Relaxed crystal structures

RhI2Br (C2/m), relaxed in r2SCAN+D4:
{"group": "C2/m", "cell": {"a": 6.745, "b": 11.397, "c": 6.814, "beta": 107.96}, "sites": [["Rh", "4g", 0, 0.1637, 0], ["I", "8j", 0.2448, 0.3249, 0.2303], ["Br", "4i", 0.2085, 0, 0.2212]]}

IBr (Cmcm), relaxed in r2SCAN+D4:
{"group": "Cmcm", "cell": {"a": 7.027, "b": 4.986, "c": 8.682}, "sites": [["I", "4a", 0, 0, 0], ["Br", "4c", 0, 0.3291, 0.25]]}

IBr (Cmcm), relaxed in HSE06+D3:
{"group": "Cmcm", "cell": {"a": 6.836, "b": 4.862, "c": 8.591}, "sites": [["I", "4a", 0, 0, 0], ["Br", "4c", 0, 0.3325, 0.25]]}

HgIBr (P42mc), relaxed in r2SCAN+D4:
{"group": "P4_2mc", "cell": {"a": 4.333, "c": 11.898}, "sites": [["Hg", "2c", 0, 0.5, 0], ["I", "2a", 0, 0, 0.1484], ["Br", "2b", 0.5, 0.5, 0.8664]]}

Si2IBr (P3m1), relaxed in r2SCAN+D4:
{"group": "P3m1", "cell": {"a": 3.97, "c": 8.558}, "sites": [["Si", "1b", "1/3", "2/3", 0.0396], ["Si", "1c", "2/3", "1/3", 0.958], ["I", "1b", "1/3", "2/3", 0.3262], ["Br", "1c", "2/3", "1/3", 0.696]]}

Si6IBr2 (C2/m), relaxed in r2SCAN+D4:
{"group": "C2/m", "cell": {"a": 6.734, "b": 11.671, "c": 11.714, "beta": 88.31}, "sites": [["Si", "4i", -0.005, 0, 0.1005], ["Si", "8j", -0.0055, 0.3336, 0.1005], ["Si", "4i", 0.3246, 0, 0.165], ["Si", "8j", 0.3249, 0.3332, 0.1644], ["I", "4i", 0.3137, 0, 0.3746], ["Br", "8j", 0.3165, 0.3325, 0.3549]]}

Si6IBr (P2/m), relaxed in r2SCAN+D4:
{"group": "P2/m", "cell": {"a": 6.712, "b": 3.887, "c": 15.151, "beta": 79.76}, "sites": [["Si", "2m", 0.1568, 0, 0.0255], ["Si", "2n", 0.656, 0.5, 0.0262], ["Si", "2m", 0.0937, 0, 0.1834], ["Si", "2n", 0.592, 0.5, 0.1841], ["Si", "2m", 0.4059, 0, 0.2349], ["Si", "2n", 0.9067, 0.5, 0.2332], ["I", "2m", 0.3405, 0, 0.3995], ["Br", "2n", 0.8492, 0.5, 0.3828]]}

Si6IBr (Pm), no spin, relaxed in r2SCAN+D4:
{"group": "Pm", "cell": {"a": 6.704, "b": 3.882, "c": 14.945, "beta": 91.74}, "sites": [["Si", "1a", 0.1684, 0, 0.0258], ["Si", "1b", 0.6686, 0.5, 0.0263], ["Si", "1a", 0.8311, 0, 0.9741], ["Si", "1b", 0.3316, 0.5, 0.9739], ["Si", "1a", 0.1786, 0, 0.1845], ["Si", "1b", 0.68, 0.5, 0.1851], ["Si", "1a", 0.8492, 0, 0.2363], ["Si", "1b", 0.349, 0.5, 0.2347], ["I", "1a", 0.8602, 0, 0.4004], ["Br", "1b", 0.3571, 0.5, 0.3839], ["Si", "1a", 0.8197, 0, 0.8166], ["Si", "1b", 0.3212, 0.5, 0.8165], ["Si", "1a", 0.4832, 0, 0.7654], ["Si", "1b", 0.9838, 0.5, 0.767], ["I", "1a", 0.473, 0, 0.6011], ["Br", "1b", 0.9749, 0.5, 0.6177]]}

Si6IBr (P21/m), no spin, relaxed in r2SCAN+D4:
{"group": "P2_1/m", "cell": {"a": 6.715, "b": 3.886, "c": 15.103, "beta": 82.61}, "sites": [["Si", "2e", 0.9092, 0.25, 0.0257], ["Si", "2e", 0.4094, 0.75, 0.0257], ["Si", "2e", 0.8644, 0.25, 0.183], ["Si", "2e", 0.364, 0.75, 0.1828], ["Si", "2e", 0.1834, 0.25, 0.2331], ["Si", "2e", 0.683, 0.75, 0.233], ["I", "2e", 0.1354, 0.25, 0.3968], ["Br", "2e", 0.6382, 0.75, 0.3819]]}

Ga2IBr (Amm2), relaxed in r2SCAN+D4:
{"group": "Amm2", "cell": {"a": 4.418, "b": 4.559, "c": 11.738}, "sites": [["Ga", "2a", 0, 0, 0.392], ["I", "2a", 0, 0, 0.1373], ["Ga", "2b", 0.5, 0, 0.6062], ["Br", "2b", 0.5, 0, 0.8427]]}

Al2IBr (Cm), relaxed in r2SCAN+rVV10:
{"group": "Cm", "cell": {"a": 9.118, "b": 4.752, "c": 7.127, "beta": 112.75}, "sites": [["Al", "2a", 0.1984, 0, 0], ["Al", "2a", 0.8063, 0, 0.0005], ["I", "2a", 0.0985, 0, 0.3178], ["Br", "2a", 0.921, 0, 0.7315]]}

Ga2IBr (Cm), relaxed in r2SCAN+D4:
{"group": "Cm", "cell": {"a": 8.815, "b": 4.594, "c": 7.342, "beta": 111.22}, "sites": [["Ga", "2a", 0.2025, 0, 0], ["Ga", "2a", 0.7973, 0, 0.0004], ["I", "2a", 0.0926, 0, 0.3077], ["Br", "2a", 0.9193, 0, 0.7329]]}

Ga3I2Br (Cm), relaxed in r2SCAN+rVV10:
{"group": "Cm", "cell": {"a": 19.253, "b": 4.59, "c": 9.11, "beta": 89.62}, "sites": [["Ga", "2a", 0, 0, 0], ["Ga", "2a", 0.0806, 0, 0.6341], ["Ga", "2a", 0.297, 0, 0.2413], ["Ga", "2a", 0.4687, 0, 0.0697], ["Ga", "2a", 0.6092, 0, 0.5631], ["Ga", "2a", 0.7628, 0, 0.2982], ["I", "2a", 0.1372, 0, 0.9119], ["I", "2a", 0.4287, 0, 0.363], ["I", "2a", 0.753, 0, 0.5994], ["Br", "2a", 0.3405, 0, 0.9796], ["I", "2a", 0.6205, 0, 0.2626], ["Br", "2a", 0.9573, 0, 0.7322]]}

Ga2IBr (Amm2), relaxed in r2SCAN+rVV10:
{"group": "Amm2", "cell": {"a": 4.583, "b": 3.957, "c": 14.069}, "sites": [["Ga", "2a", 0, 0, 0.033], ["I", "2a", 0, 0, 0.6665], ["Ga", "2b", 0.5, 0, 0.9724], ["Br", "2b", 0.5, 0, 0.355]]}

Ga2IBr (P-1), relaxed in r2SCAN+D4:
{"group": "P-1", "cell": {"a": 6.056, "b": 6.003, "c": 7.581, "alpha": 99.57, "beta": 79.44, "gamma": 81.24}, "sites": [["Ga", "2i", 0.1179, 0.631, 0.0596], ["Ga", "2i", 0.6, 0.1488, 0.0596], ["I", "2i", 0.8024, 0.9649, 0.3122], ["Br", "2i", 0.2872, 0.4391, 0.294]]}
